Relaxed point defects in CaSrTiO4 (Pbcm)

Each is one defect in a periodic cell, named by the atoms that it adds and removes. Nearby atoms may have rearranged, and its site needn't be the most stable one. Unless it was free, the lattice is the bulk crystal's, which may come from another functional.

O in place of one Ca atom (Ca15O65Sr16Ti16, charge -3, atomic moments summing to 0.9 μB), loosely relaxed in r2SCAN:
112
Lattice="0 -10.9955 0 12.1597 0 0 0 -5.4977 10.8897" pbc="T T T"
O 9.356 -9.678 0.04
O 3.107 -1.415 0.01
O 9.378 -4.164 0.056
O 1.027 -11.241 0.929
Ca 11.001 -11.101 1.124
O 1.017 -5.119 1.076
O 7.15 -8.282 1.225
Ca 1.283 -2.721 1.185
Ti 2.82 -10.926 1.336
Ti 9.209 -8.254 1.334
Sr 4.679 -8.219 1.331
Ca 10.996 -5.602 1.294
Ti 2.839 -5.491 1.33
Sr 7.364 -5.48 1.301
O 7.262 -2.725 1.315
Ti 9.27 -2.744 1.331
O 11.051 -7.959 1.368
O 4.935 -5.573 1.395
Sr 4.787 -2.704 1.391
O 4.885 -11.01 1.456
Sr 7.378 -10.936 1.459
O 11.194 -2.636 1.467
O 9.035 -6.768 2.638
O 2.96 -4.041 2.645
O 9.282 -12.239 2.66
O 2.789 -9.608 2.719
O 2.686 -12.316 2.767
O 9.106 -9.486 2.78
O 2.785 -6.734 2.785
O 9.179 -4.009 2.783
O 11.331 -10.326 3.256
Ca 11.04 -8.051 3.766
O 11.192 -5.568 3.757
Sr 4.74 -10.975 4.03
Ti 9.63 -10.977 4.026
Sr 7.371 -8.3 4.048
Ti 2.867 -8.197 4.026
O 4.897 -8.157 3.952
Sr 4.783 -5.485 3.998
Ti 9.222 -5.497 4.027
Ca 10.987 -2.921 3.952
O 4.91 -2.598 4.011
Sr 7.38 -2.617 4.048
O 7.176 -10.912 4.12
Ti 2.871 -2.734 4.053
Ca 1.221 -10.794 4.241
Ca 1.26 -5.465 4.237
O 7.255 -5.392 4.184
O 1.02 -3.116 4.296
O 1.008 -8.207 4.445
O 11.327 -11.772 4.681
O 9.341 -6.926 5.333
O 9.115 -12.426 5.387
O 3.067 -9.621 5.399
O 3.162 -4.149 5.406
O 2.8 -12.37 5.471
O 9.566 -9.687 5.493
O 3.018 -6.868 5.477
O 9.471 -4.194 5.503
O 7.24 -13.884 6.741
Ti 9.251 -13.72 6.746
Sr 7.424 -10.948 6.651
O 7.321 -8.349 6.657
Sr 4.823 -8.248 6.745
Ti 9.35 -8.247 6.743
Sr 7.414 -5.46 6.738
O 1.021 -5.331 6.676
Ca 1.242 -13.878 6.789
Sr 4.779 -13.688 6.8
O 4.947 -11.09 6.811
Ti 2.932 -10.963 6.806
O 1.011 -10.655 6.815
Ca 1.292 -8.233 6.81
Ti 3.047 -5.472 6.794
Ca 10.978 -11.133 6.946
O 5.005 -5.616 6.883
Ca 10.943 -5.541 6.946
O 11.155 -13.567 7.018
O 11.216 -7.943 7.066
O 3.053 -15.072 8.093
O 9.065 -12.282 8.091
O 3.05 -9.558 8.129
O 9.067 -6.79 8.083
O 9.245 -15.048 8.229
O 2.803 -12.307 8.166
O 9.335 -9.537 8.21
O 2.824 -6.808 8.189
O 0.997 -13.999 9.288
O 11.184 -11.206 9.444
O 5.019 -8.12 9.361
Ca 10.959 -8.117 9.444
O 11.17 -5.647 9.396
Ti 2.831 -13.72 9.548
Sr 7.357 -13.737 9.502
Ca 10.955 -13.658 9.525
O 4.928 -13.63 9.464
Sr 4.785 -11.024 9.496
Ti 9.211 -10.997 9.498
Ca 1.27 -10.797 9.524
Ti 3.057 -8.208 9.524
Sr 7.426 -8.236 9.476
Sr 4.794 -5.452 9.535
Ti 9.171 -5.473 9.49
Ca 1.271 -5.42 9.477
O 7.238 -10.815 9.557
O 1.048 -8.368 9.614
O 7.236 -5.406 9.614
O 3.025 -15.159 10.802
O 9.118 -12.395 10.785
O 2.884 -12.324 10.832
O 3.162 -9.607 10.824
O 9.258 -6.924 10.808

O in place of one Ti atom (Ca16O65Sr16Ti15, charge -2), loosely relaxed in r2SCAN:
112
Lattice="0 -10.9955 0 12.1597 0 0 0 -5.4977 10.8897" pbc="T T T"
O 9.294 -4.152 0.001
O 2.701 -6.975 0.105
O 11.2 -2.53 1.105
Ca 10.837 -11.156 1.22
O 11.24 -8.057 1.151
Ca 10.967 -5.625 1.242
O 5.267 -11.065 1.323
Sr 4.775 -8.396 1.302
O 4.913 -5.625 1.276
Ti 2.912 -5.522 1.334
Sr 7.367 -5.516 1.341
Ca 1.247 -2.956 1.328
Sr 4.783 -2.53 1.322
Sr 7.517 -10.95 1.391
Ti 9.317 -8.248 1.363
Ti 9.273 -2.786 1.356
Ca 1.341 -8.482 1.477
O 7.317 -8.327 1.455
O 7.308 -2.897 1.454
O 0.979 -5.289 1.577
O 1.74 -11.611 1.718
O 0.691 -10.693 2.104
O 3.104 -3.916 2.54
O 9.533 -9.63 2.726
O 3.093 -9.374 2.698
O 9.295 -6.87 2.716
O 9.536 -4.13 2.713
O 9.295 -1.39 2.729
O 2.544 -12.039 2.873
O 2.895 -6.685 2.86
Sr 4.722 -10.948 3.805
O 7.276 -5.349 3.937
O 0.946 -3.064 3.918
O 7.292 -10.856 3.999
Sr 4.786 -5.474 4.006
Sr 7.347 -2.718 4.048
O 4.86 -2.524 4.023
Ti 9.284 -10.991 4.104
O 0.984 -8.35 4.096
Sr 7.39 -8.255 4.061
Ti 2.982 -8.232 4.059
Ca 1.22 -5.492 4.073
Ti 9.261 -5.482 4.078
Ti 2.821 -2.788 4.071
O 4.987 -8.053 4.166
Ca 10.939 -8.119 4.196
Ca 10.935 -2.644 4.176
O 11.165 -5.725 4.333
O 11.144 -11.241 4.434
Ca 1.19 -10.772 4.367
O 2.965 -4.174 5.315
O 9.002 -12.385 5.446
O 3.049 -9.658 5.385
O 9.03 -6.868 5.437
O 9.248 -4.115 5.431
O 2.721 -12.443 5.467
O 9.267 -9.602 5.451
O 2.786 -6.897 5.559
O 11.159 -13.544 6.62
O 4.951 -5.544 6.648
O 4.972 -11.156 6.709
O 11.167 -8.014 6.658
Ca 10.954 -5.577 6.74
Sr 4.767 -13.728 6.763
Ti 9.233 -13.743 6.794
Ca 10.934 -11.106 6.799
Ti 3.043 -11 6.788
Sr 7.379 -10.968 6.782
Ca 1.271 -8.335 6.835
Sr 4.79 -8.193 6.785
Ti 9.249 -8.238 6.801
Ti 2.992 -5.512 6.81
Sr 7.366 -5.479 6.816
O 7.235 -13.884 6.903
Ca 1.249 -13.845 6.877
O 0.99 -10.764 6.85
O 7.255 -8.351 6.916
O 1.006 -5.275 6.933
O 3.123 -9.595 8.035
O 3.109 -15.04 8.068
O 9.214 -12.372 8.155
O 2.932 -12.284 8.194
O 9.433 -9.613 8.17
O 9.25 -6.857 8.161
O 2.957 -6.794 8.221
O 9.457 -4.125 8.159
O 0.953 -13.857 9.21
Ca 1.262 -10.936 9.325
O 0.982 -8.465 9.269
Ca 1.297 -5.411 9.374
O 7.28 -5.378 9.424
Sr 7.373 -13.764 9.531
Sr 4.775 -11.008 9.549
Ti 9.252 -10.999 9.518
O 7.264 -10.901 9.456
Ti 2.929 -8.262 9.532
Sr 7.385 -8.265 9.522
Ti 9.232 -5.492 9.505
Ti 2.89 -13.786 9.563
O 4.919 -13.665 9.634
Ca 10.947 -13.657 9.581
O 11.189 -11.207 9.631
O 4.973 -8.255 9.553
Ca 10.956 -8.13 9.56
O 11.224 -5.689 9.715
Sr 4.676 -5.523 9.818
O 2.746 -15.155 10.741
O 2.868 -9.809 10.729
O 9.302 -15.122 10.883
O 9.113 -12.38 10.879
O 2.854 -7.128 10.889
O 9.081 -6.888 10.868

O in place of one Ti atom (Ca16O65Sr16Ti15, charge -4), loosely relaxed in r2SCAN:
112
Lattice="0 -10.9955 0 12.1597 0 0 0 -5.4977 10.8897" pbc="T T T"
O 9.415 -9.649 0
O 2.693 -6.897 0.041
O 9.233 -4.196 0.031
Ca 10.833 -11.271 1.111
O 11.206 -7.83 1.126
O 11.18 -2.67 1.105
O 0.88 -11.093 1.164
O 5.291 -11.041 1.325
Ca 1.333 -8.536 1.269
Ti 9.369 -8.235 1.344
O 4.918 -5.722 1.307
Ca 11 -5.487 1.262
Sr 4.7 -2.461 1.349
Sr 7.545 -10.934 1.385
Sr 4.751 -8.442 1.351
O 7.33 -8.352 1.407
Sr 7.343 -5.55 1.368
Ti 2.905 -5.485 1.356
Ti 9.238 -2.807 1.35
O 1.008 -5.162 1.528
O 7.28 -2.89 1.462
Ca 1.308 -2.678 1.482
O 0.197 -10.208 2.189
O 2.938 -9.477 2.728
O 9.24 -6.835 2.683
O 3.168 -4.061 2.656
O 9.323 -1.371 2.691
O 9.532 -9.586 2.755
O 2.806 -6.77 2.818
O 9.468 -4.099 2.762
O 2.86 -12.369 2.866
Sr 4.74 -10.963 3.817
Ca 1.331 -10.907 3.984
O 7.328 -10.885 4.019
Sr 7.408 -8.302 4.024
Sr 4.772 -5.535 4.046
O 7.27 -5.371 4.01
O 0.984 -3.024 3.986
Sr 7.381 -2.749 4.045
Ti 9.363 -11.008 4.085
Ti 2.898 -8.255 4.051
O 4.983 -8.147 4.083
Ti 9.273 -5.51 4.079
Ca 1.271 -5.394 4.089
Ti 2.961 -2.712 4.067
Ca 10.976 -8.132 4.17
O 11.187 -5.723 4.247
Ca 10.963 -2.689 4.214
O 4.98 -2.606 4.174
O 0.992 -8.335 4.319
O 11.196 -11.313 4.444
O 9.048 -12.438 5.414
O 3.047 -9.708 5.379
O 9.08 -6.924 5.393
O 3.028 -4.217 5.391
O 9.347 -9.654 5.473
O 9.322 -4.168 5.484
O 2.749 -12.486 5.556
O 2.917 -6.924 5.557
O 11.19 -13.533 6.709
O 4.973 -11.163 6.74
Sr 7.374 -10.997 6.741
O 11.167 -8.006 6.736
Sr 4.786 -13.734 6.782
Ti 9.248 -13.749 6.794
Ca 10.98 -11.1 6.792
Ti 2.981 -11 6.79
Ca 1.285 -8.35 6.806
O 7.249 -8.397 6.834
Ti 9.248 -8.265 6.796
Sr 4.779 -8.219 6.772
O 4.989 -5.595 6.78
Ca 10.978 -5.609 6.809
Ti 2.972 -5.505 6.807
Sr 7.372 -5.485 6.791
O 1.011 -5.288 6.821
Ca 1.285 -13.877 6.884
O 7.264 -13.895 6.888
O 1.012 -10.76 6.934
O 3.091 -15.048 8.101
O 9.2 -12.345 8.127
O 3.149 -9.587 8.07
O 9.131 -6.841 8.103
O 9.447 -15.095 8.191
O 2.889 -12.29 8.221
O 9.397 -9.586 8.192
O 2.871 -6.808 8.227
O 0.988 -8.541 9.283
O 0.964 -13.969 9.366
Ca 1.289 -10.903 9.419
O 7.234 -10.87 9.422
Ti 2.954 -13.765 9.549
Sr 7.376 -13.786 9.525
Ca 10.952 -13.602 9.549
Sr 4.765 -11.002 9.541
Ti 9.205 -11.009 9.515
Sr 7.361 -8.269 9.507
Ti 2.897 -8.228 9.545
Ca 10.966 -8.22 9.528
O 11.186 -5.826 9.525
Ti 9.244 -5.508 9.473
O 7.284 -5.349 9.46
O 4.962 -13.595 9.581
O 11.173 -11.169 9.615
O 4.963 -8.131 9.583
Ca 1.333 -5.431 9.647
Sr 4.716 -5.52 9.751
O 2.974 -15.079 10.788
O 9.05 -12.405 10.815
O 2.981 -9.715 10.797
O 9.072 -6.933 10.833
O 2.744 -7.019 10.872

O in place of one Ti atom (Ca16O65Sr16Ti15, charge -1, atomic moments summing to 0.9 μB), loosely relaxed in r2SCAN:
112
Lattice="0 -10.9955 0 12.1597 0 0 0 -5.4977 10.8897" pbc="T T T"
O 2.836 -1.609 0.004
O 2.733 -6.954 0.079
O 11.203 -2.511 1.128
Ca 10.817 -11.134 1.225
O 11.231 -8.083 1.17
Sr 4.769 -8.383 1.316
O 4.924 -5.62 1.273
Ca 10.955 -5.648 1.251
Ti 2.953 -5.524 1.337
Sr 7.382 -5.509 1.347
Ca 1.221 -3.039 1.303
Sr 4.785 -2.583 1.306
O 5.22 -11.084 1.355
Sr 7.497 -10.961 1.395
Ti 9.288 -8.252 1.365
O 7.299 -2.889 1.445
Ti 9.268 -2.784 1.355
Ca 1.348 -8.373 1.486
O 7.295 -8.34 1.452
O 0.982 -5.344 1.569
O 1.63 -11.662 1.734
O 0.746 -10.647 2.083
O 3.101 -3.943 2.55
O 2.529 -11.974 2.736
O 9.503 -9.635 2.723
O 3.084 -9.401 2.713
O 9.283 -6.875 2.719
O 9.524 -4.129 2.708
O 9.278 -1.387 2.728
O 2.914 -6.718 2.831
O 0.98 -2.997 3.848
Sr 4.747 -10.94 3.889
O 7.269 -5.353 3.949
O 7.278 -10.864 4.006
Ca 1.228 -5.497 4.045
Sr 4.793 -5.505 4.031
O 4.843 -2.505 3.99
Ti 9.273 -10.992 4.102
O 0.984 -8.343 4.074
Sr 7.4 -8.258 4.066
Ti 2.981 -8.239 4.067
Ti 9.258 -5.479 4.078
Ti 2.856 -2.81 4.095
Sr 7.354 -2.72 4.051
O 4.984 -8.07 4.174
Ca 10.932 -8.116 4.189
Ca 10.946 -2.646 4.159
O 11.172 -5.706 4.307
O 11.154 -11.234 4.387
Ca 1.188 -10.755 4.396
O 2.967 -4.15 5.332
O 2.727 -12.397 5.4
O 9.02 -12.377 5.449
O 3.035 -9.632 5.412
O 9.278 -9.603 5.448
O 9.046 -6.862 5.441
O 9.252 -4.113 5.429
O 2.782 -6.87 5.532
O 11.169 -13.547 6.606
O 4.969 -11.149 6.684
O 11.177 -8.008 6.656
Ca 10.957 -5.571 6.728
O 4.944 -5.537 6.663
Sr 4.778 -13.73 6.8
Ti 9.244 -13.748 6.794
Ca 10.931 -11.109 6.786
Ti 3.039 -10.999 6.801
Sr 7.393 -10.965 6.795
Ca 1.27 -8.337 6.847
Sr 4.795 -8.191 6.799
Ti 9.259 -8.238 6.803
Ti 2.976 -5.523 6.82
Sr 7.375 -5.473 6.817
O 7.239 -13.872 6.894
Ca 1.253 -13.823 6.896
O 0.994 -10.779 6.852
O 7.262 -8.345 6.906
O 1.011 -5.257 6.931
O 3.112 -15.063 8.091
O 3.124 -9.612 8.058
O 9.231 -12.377 8.156
O 2.933 -12.314 8.161
O 9.445 -9.618 8.167
O 9.255 -6.86 8.168
O 2.937 -6.812 8.209
O 9.458 -4.129 8.159
O 0.962 -13.851 9.225
Ca 1.264 -10.959 9.343
O 0.983 -8.484 9.287
Ca 1.29 -5.402 9.385
O 7.267 -5.386 9.436
Sr 7.38 -13.766 9.526
Sr 4.783 -11.021 9.538
Ti 9.262 -10.999 9.516
O 7.267 -10.909 9.454
Ti 2.92 -8.261 9.545
Sr 7.391 -8.27 9.518
Ti 9.229 -5.493 9.508
Ti 2.897 -13.799 9.573
O 4.921 -13.673 9.626
Ca 10.947 -13.671 9.599
O 11.193 -11.217 9.649
O 4.962 -8.24 9.554
Ca 10.954 -8.126 9.569
O 11.224 -5.68 9.733
Sr 4.68 -5.528 9.77
O 2.75 -15.149 10.77
O 2.883 -9.793 10.752
O 9.285 -15.123 10.886
O 9.11 -12.381 10.885
O 9.302 -9.643 10.887
O 9.081 -6.881 10.876

O in place of one Ti atom (Ca16O65Sr16Ti15, charge -3, atomic moments summing to 0.9 μB), loosely relaxed in r2SCAN:
112
Lattice="0 -10.9955 0 12.1597 0 0 0 -5.4977 10.8897" pbc="T T T"
O 9.364 -9.659 0.001
O 2.667 -6.869 0.023
O 9.276 -4.2 0.036
Ca 10.788 -11.262 1.091
O 0.903 -10.912 1.114
O 11.257 -7.946 1.138
O 11.195 -2.582 1.102
Ca 10.992 -5.562 1.237
O 5.28 -11.046 1.331
Sr 4.755 -8.444 1.348
Ti 9.365 -8.252 1.349
O 4.911 -5.705 1.297
Sr 4.674 -2.458 1.348
Sr 7.529 -10.952 1.387
Ca 1.388 -8.371 1.38
O 7.344 -8.349 1.434
Sr 7.352 -5.563 1.354
Ti 2.927 -5.486 1.352
Ti 9.245 -2.822 1.354
O 7.292 -2.91 1.462
Ca 1.291 -2.805 1.477
O 0.989 -5.213 1.566
O 0.307 -10.326 2.177
O 9.555 -9.605 2.742
O 9.293 -6.845 2.677
O 3.147 -4.071 2.668
O 9.315 -1.375 2.685
O 2.742 -12.369 2.848
O 2.963 -9.497 2.752
O 2.808 -6.807 2.783
O 9.52 -4.108 2.755
Sr 4.721 -10.993 3.812
O 7.33 -10.872 4.009
Sr 7.398 -8.29 4.034
Sr 4.77 -5.518 4.041
O 7.286 -5.367 3.97
O 0.964 -3.063 4.003
Sr 7.375 -2.751 4.046
Ti 9.346 -11.01 4.079
Ti 2.938 -8.265 4.057
O 4.984 -8.12 4.086
Ti 9.288 -5.516 4.077
Ca 1.271 -5.406 4.057
Ti 2.917 -2.698 4.056
O 4.95 -2.605 4.137
Ca 1.334 -10.874 4.222
Ca 10.977 -8.144 4.211
Ca 10.962 -2.676 4.206
O 0.995 -8.403 4.282
O 11.19 -5.744 4.317
O 11.207 -11.285 4.409
O 9.058 -12.431 5.404
O 3.105 -9.676 5.414
O 9.045 -6.931 5.39
O 2.988 -4.187 5.412
O 2.753 -12.446 5.531
O 9.33 -9.658 5.474
O 2.856 -6.895 5.527
O 9.289 -4.168 5.473
O 11.182 -13.543 6.674
O 11.155 -8.008 6.713
O 4.985 -5.589 6.713
Ti 9.25 -13.754 6.789
Sr 4.779 -13.738 6.773
O 4.989 -11.17 6.767
Ca 10.982 -11.105 6.782
Ti 3.037 -10.993 6.814
Sr 7.386 -10.999 6.753
Ca 1.275 -8.345 6.801
Ti 9.24 -8.263 6.793
Sr 4.775 -8.199 6.786
Ca 10.979 -5.603 6.786
Ti 2.983 -5.496 6.792
Sr 7.37 -5.485 6.78
Ca 1.284 -13.869 6.875
O 7.262 -13.882 6.885
O 1.021 -10.755 6.857
O 7.25 -8.404 6.869
O 1.017 -5.3 6.955
O 3.143 -15.073 8.126
O 9.214 -12.339 8.118
O 3.155 -9.606 8.103
O 9.16 -6.835 8.1
O 9.447 -15.091 8.184
O 2.897 -12.301 8.2
O 9.42 -9.586 8.204
O 2.934 -6.827 8.204
O 0.981 -8.533 9.232
O 0.966 -13.958 9.278
Ca 1.292 -10.895 9.377
O 7.268 -5.35 9.434
Ti 2.936 -13.765 9.55
Sr 7.379 -13.765 9.533
Ti 9.242 -11.012 9.509
O 7.258 -10.889 9.458
Sr 7.36 -8.278 9.522
Ca 10.973 -8.179 9.534
Ti 9.213 -5.507 9.461
Ca 1.31 -5.398 9.466
O 4.951 -13.598 9.618
Ca 10.965 -13.635 9.552
O 11.193 -11.191 9.617
Sr 4.766 -11.002 9.563
Ti 2.88 -8.208 9.552
O 4.948 -8.143 9.63
O 11.177 -5.778 9.575
Sr 4.691 -5.52 9.775
O 2.912 -15.052 10.808
O 9.107 -12.414 10.834
O 2.935 -9.691 10.828
O 9.059 -6.933 10.828
O 2.649 -6.998 10.862

O in place of one Ti atom (Ca16O65Sr16Ti15, charge +1, atomic moments summing to 0.8 μB), loosely relaxed in r2SCAN:
112
Lattice="0 -10.9955 0 12.1597 0 0 0 -5.4977 10.8897" pbc="T T T"
O 9.413 -9.61 0.005
O 9.166 -6.857 0.003
O 9.185 -1.366 0.014
O 3.119 -9.732 0.203
O 7.248 -8.343 1.316
Ca 1.164 -7.94 1.337
O 0.977 -5.414 1.258
O 7.254 -2.864 1.321
Ca 1.295 -2.843 1.326
O 5.187 -11.171 1.371
Ca 10.904 -11.11 1.403
Sr 7.516 -10.926 1.354
O 2.541 -10.46 1.358
O 1.116 -10.338 1.357
Sr 4.811 -8.179 1.362
Ti 9.245 -8.223 1.359
O 4.926 -5.569 1.392
Ca 10.894 -5.556 1.409
Ti 2.967 -5.466 1.369
Sr 7.382 -5.455 1.36
Sr 4.704 -2.675 1.365
Ti 9.231 -2.749 1.352
O 11.23 -2.479 1.43
O 11.141 -7.967 1.483
O 3.113 -9.74 2.534
O 9.317 -9.618 2.713
O 2.825 -6.894 2.702
O 9.066 -6.861 2.734
O 2.924 -4.167 2.74
O 9.355 -4.121 2.714
O 9.114 -1.38 2.715
O 2.627 -1.465 2.797
O 11.208 -11.217 3.866
Sr 4.773 -11.059 4.023
O 1.021 -8.522 3.975
O 4.866 -8.245 3.97
Ca 10.937 -8.157 4.036
O 11.172 -5.762 4.03
O 4.905 -2.68 4.035
Ca 10.924 -2.644 3.978
Ti 9.278 -10.992 4.089
Ca 1.26 -10.931 4.141
O 7.269 -10.909 4.125
Sr 7.374 -8.29 4.084
Ti 2.871 -8.169 4.122
Sr 4.782 -5.462 4.085
Ti 9.237 -5.503 4.091
O 7.241 -5.35 4.128
Sr 7.392 -2.758 4.08
Ti 2.888 -2.709 4.064
Ca 1.224 -5.364 4.159
O 0.94 -3.05 4.296
O 3.05 -9.686 5.347
O 9.252 -12.365 5.446
O 9.432 -9.627 5.431
O 2.803 -6.904 5.428
O 9.434 -4.112 5.443
O 2.852 -12.434 5.492
O 9.136 -6.865 5.452
O 3.067 -4.182 5.491
Ca 1.207 -13.872 6.677
O 0.984 -10.788 6.67
O 7.253 -13.862 6.755
Ti 9.263 -13.755 6.801
Sr 4.773 -13.745 6.798
O 4.917 -11.164 6.837
Ti 2.916 -10.981 6.767
Sr 7.386 -10.993 6.793
O 7.244 -8.38 6.765
Sr 4.773 -8.261 6.819
Ti 9.252 -8.257 6.799
O 11.17 -8.006 6.823
O 4.921 -5.657 6.835
Ca 10.927 -5.616 6.799
Ti 2.942 -5.481 6.846
Sr 7.388 -5.486 6.818
O 0.99 -5.308 6.805
Ca 10.933 -11.113 6.913
Ca 1.207 -8.372 6.913
O 11.179 -13.515 7.003
O 3.014 -9.695 8.131
O 2.806 -6.953 8.095
O 2.716 -12.425 8.161
O 9.062 -12.375 8.172
O 9.339 -9.625 8.158
O 9.136 -6.88 8.177
O 9.338 -4.141 8.167
O 2.984 -4.201 8.277
O 11.17 -11.252 9.416
O 0.948 -8.551 9.399
Sr 7.374 -13.783 9.528
Ti 2.852 -13.665 9.49
Ca 10.934 -13.651 9.466
Sr 4.778 -10.968 9.519
Ti 9.234 -11.003 9.521
Sr 7.386 -8.257 9.528
Ti 2.907 -8.207 9.542
O 4.911 -8.166 9.516
Ca 10.911 -8.15 9.504
O 11.206 -5.733 9.54
Ti 9.272 -5.495 9.52
Ca 1.265 -5.443 9.476
O 4.851 -13.758 9.592
Ca 1.221 -10.86 9.574
O 7.238 -10.863 9.574
Sr 4.774 -5.55 9.596
O 7.263 -5.394 9.574
O 1.01 -14.016 9.753
O 2.661 -6.941 10.792
O 2.889 -12.376 10.883
O 3.001 -9.645 10.882
O 9.421 -9.612 10.884

Sr in place of one O atom (Ca16O63Sr17Ti16, charge +4), loosely relaxed in r2SCAN:
112
Lattice="0 -10.9955 0 12.1597 0 0 0 -5.4977 10.8897" pbc="T T T"
O 9.374 -1.147 0.14
O 0.857 -10.733 1.218
O 7.339 -8.445 1.189
O 1.017 -5.353 1.216
O 7.245 -2.785 1.239
Ti 2.866 -10.978 1.342
Sr 4.775 -8.269 1.335
Ca 1.28 -2.943 1.257
O 4.851 -11.07 1.428
Sr 7.35 -11.044 1.375
O 4.938 -5.62 1.393
Ti 2.976 -5.494 1.367
Sr 7.321 -5.427 1.354
Ti 9.196 -2.79 1.382
Sr 4.745 -2.679 1.359
Ca 1.324 -8.096 1.544
Ti 9.19 -8.082 1.496
Ca 10.976 -5.448 1.49
O 11.175 -7.892 1.638
O 11.161 -2.828 1.587
Ca 11.073 -11.624 1.947
O 9.451 -9.8 2.379
O 2.629 -12.346 2.715
O 2.898 -9.6 2.713
O 2.97 -4.099 2.69
O 9.14 -4.148 2.741
O 8.943 -6.868 2.769
O 2.824 -6.828 2.752
O 9.09 -1.48 2.802
O 7.246 -10.812 4.028
O 4.923 -8.167 3.973
Ca 10.955 -8.09 4.039
O 11.101 -5.632 3.956
Sr 4.747 -5.496 4.049
O 4.884 -2.609 4.001
Sr 4.732 -11.024 4.067
Ti 9.143 -11.029 4.059
Ti 2.988 -8.249 4.108
Sr 7.294 -8.232 4.141
Sr 7.311 -2.783 4.094
Ti 2.869 -2.727 4.053
O 11.152 -11.298 4.162
Ca 1.258 -10.817 4.22
O 0.992 -8.345 4.198
Ca 1.247 -5.453 4.161
O 7.201 -5.379 4.203
Ti 9.187 -5.446 4.16
O 0.987 -3.057 4.247
Ca 10.938 -2.791 4.264
O 9.351 -9.576 5.312
O 2.825 -12.371 5.441
O 9.011 -12.372 5.444
O 3.088 -9.618 5.442
O 2.948 -6.873 5.439
O 9.187 -6.874 5.44
O 3.089 -4.128 5.44
O 9.354 -4.173 5.576
Ca 10.938 -10.953 6.623
O 0.987 -10.689 6.639
Ca 1.256 -13.925 6.666
O 11.152 -13.444 6.73
O 7.199 -8.364 6.679
Ca 1.248 -8.294 6.718
Ti 9.186 -8.298 6.725
Sr 7.294 -5.516 6.743
O 0.994 -5.402 6.681
Sr 4.733 -13.72 6.817
Ti 9.147 -13.704 6.822
Ti 2.868 -11.022 6.829
Sr 7.31 -10.962 6.791
Sr 4.745 -8.252 6.832
Ca 10.958 -5.659 6.844
Ti 2.988 -5.499 6.771
O 7.249 -13.936 6.863
O 4.884 -11.139 6.881
O 11.102 -8.118 6.92
O 4.923 -5.58 6.907
O 9.088 -12.266 8.088
O 9.139 -9.598 8.137
O 2.826 -6.922 8.127
O 8.946 -6.878 8.113
O 2.63 -12.398 8.166
O 2.972 -9.651 8.193
O 2.897 -4.15 8.17
O 9.456 -14.936 8.532
Ca 11.071 -13.115 8.947
O 11.181 -5.866 9.233
O 11.16 -10.914 9.3
Ca 1.325 -5.657 9.33
Ca 10.979 -8.297 9.388
Ti 9.189 -5.662 9.388
Ti 2.864 -13.766 9.54
O 4.851 -13.673 9.456
Sr 7.351 -13.697 9.509
Sr 4.744 -11.068 9.524
Ti 9.193 -10.95 9.504
Ti 2.976 -8.255 9.514
Sr 7.32 -8.314 9.527
O 4.937 -8.127 9.49
Sr 4.774 -5.478 9.547
O 7.242 -10.951 9.643
Ca 1.28 -10.804 9.624
O 0.856 -14.011 9.668
O 1.019 -8.395 9.667
O 7.334 -5.312 9.688
O 9.362 -12.571 10.758
O 3.01 -15.12 10.887
Sr 11.365 -15.128 10.879
O 2.854 -12.39 10.888
O 3.098 -9.622 10.886
O 9.319 -9.612 10.882
O 2.853 -6.854 10.882
